Relaxed surfaces of MoTeO6 (R-3)

Miller indices refer to the conventional cell with roughly a = 5.0 Å, c = 13.1 Å. A slab's termination, or an adsorbate's site, needn't be the most stable one. Unless it was free, the lattice is the bulk crystal's, which may come from another functional.

A (01-12) slab with H2O added as an adsorbate (H2Mo4O25Te4), relaxed in r2SCAN with the first 10 atoms held:
35
Lattice="5.0497 5.2561 0 -5.0497 5.2561 0 0 0 21.8477" pbc="T T F"
O -0.533 5.273 5.841
O 4.518 5.272 5.84
O 1.17 1.539 7.228
O 1.17 6.795 7.228
O -3.584 4.091 7.26
O 1.466 4.091 7.26
Mo -0.05 5.293 7.432
Mo 4.999 5.292 7.432
Te 2.405 2.675 8.121
Te 2.406 7.932 8.121
O -1.089 8.999 8.023
O -1.098 3.753 8.087
O -1.426 6.459 8.109
O 3.607 6.466 8.096
O 0.658 5.355 9.49
O -4.501 5.338 9.621
O 1.821 2.717 9.808
O 1.801 8.02 9.819
O -1.125 1.773 11.038
O 3.524 4.31 11.096
Te 0.13 5.423 11.205
O -1.496 4.411 11.28
O -1.027 6.92 11.256
Te -0.015 0.229 11.358
Mo -2.511 2.856 11.741
Mo 2.582 2.823 11.846
O 1.43 6.544 12.02
O -3.626 6.608 12.007
O 1.094 9.221 12.006
O 0.979 3.997 12.082
O 4.493 5.628 13.251
O -1.858 2.631 13.419
O -1.941 8.273 13.434
H 3.999 4.83 13.51
H -1.3 1.802 13.556

A (01-12) slab with H2O added as an adsorbate (H2Mo4O25Te4), relaxed in r2SCAN with the first 10 atoms held:
35
Lattice="5.0497 5.2561 0 -5.0497 5.2561 0 0 0 21.8477" pbc="T T F"
O -0.533 5.273 5.841
O 4.518 5.272 5.84
O 1.17 1.539 7.228
O 1.17 6.795 7.228
O -3.584 4.091 7.26
O 1.466 4.091 7.26
Mo -0.05 5.293 7.432
Mo 4.999 5.292 7.432
Te 2.405 2.675 8.121
Te 2.406 7.932 8.121
O -1.091 9.003 8.043
O -1.093 3.755 8.07
O -1.428 6.462 8.115
O 3.618 6.466 8.091
O 0.652 5.352 9.501
O -4.449 5.359 9.575
O 1.836 2.73 9.821
O 1.838 7.998 9.825
O -1.126 1.687 11.133
O 3.557 4.318 11.129
Te 0.126 5.426 11.214
O -1.081 6.901 11.241
Te 0.042 0.184 11.299
O -1.466 4.385 11.308
Mo 2.571 2.809 11.844
Mo -2.488 2.839 11.852
O 1.014 3.987 12.063
O 1.37 6.537 12.102
O -3.662 6.589 12.066
O 1.053 9.24 12.055
O -1.956 2.701 13.449
O -1.936 8.273 13.432
O 4.465 5.493 13.457
H 3.925 6.289 13.644
H 3.932 4.695 13.657

A (01-12) slab with NH3 added as an adsorbate (H3Mo4NO24Te4), relaxed in r2SCAN with the first 10 atoms held:
36
Lattice="5.0497 5.2561 0 -5.0497 5.2561 0 0 0 21.8477" pbc="T T F"
O -0.533 5.273 5.841
O 4.518 5.272 5.84
O 1.17 1.539 7.228
O 1.17 6.795 7.228
O -3.584 4.091 7.26
O 1.466 4.091 7.26
Mo -0.05 5.293 7.432
Mo 4.999 5.292 7.432
Te 2.405 2.675 8.121
Te 2.406 7.932 8.121
O -1.091 9.002 8.043
O -1.092 3.756 8.072
O -1.426 6.461 8.117
O 3.618 6.468 8.09
O 0.674 5.355 9.501
O -4.472 5.358 9.582
O 1.839 2.722 9.821
O 1.839 8.005 9.824
O -1.113 1.714 11.141
O 3.54 4.336 11.154
Te 0.158 5.434 11.218
O -1.044 6.924 11.233
Te 0.042 0.192 11.315
O -1.454 4.411 11.296
Mo 2.597 2.812 11.839
Mo -2.46 2.859 11.844
O 1.063 9.232 12.037
O 1.015 3.979 12.074
O 1.401 6.537 12.116
O -3.628 6.582 12.052
O -1.945 8.207 13.447
O -1.959 2.783 13.458
N 4.523 5.509 13.465
H -1.044 1.107 13.684
H 3.974 4.677 13.697
H -4.701 5.495 13.977
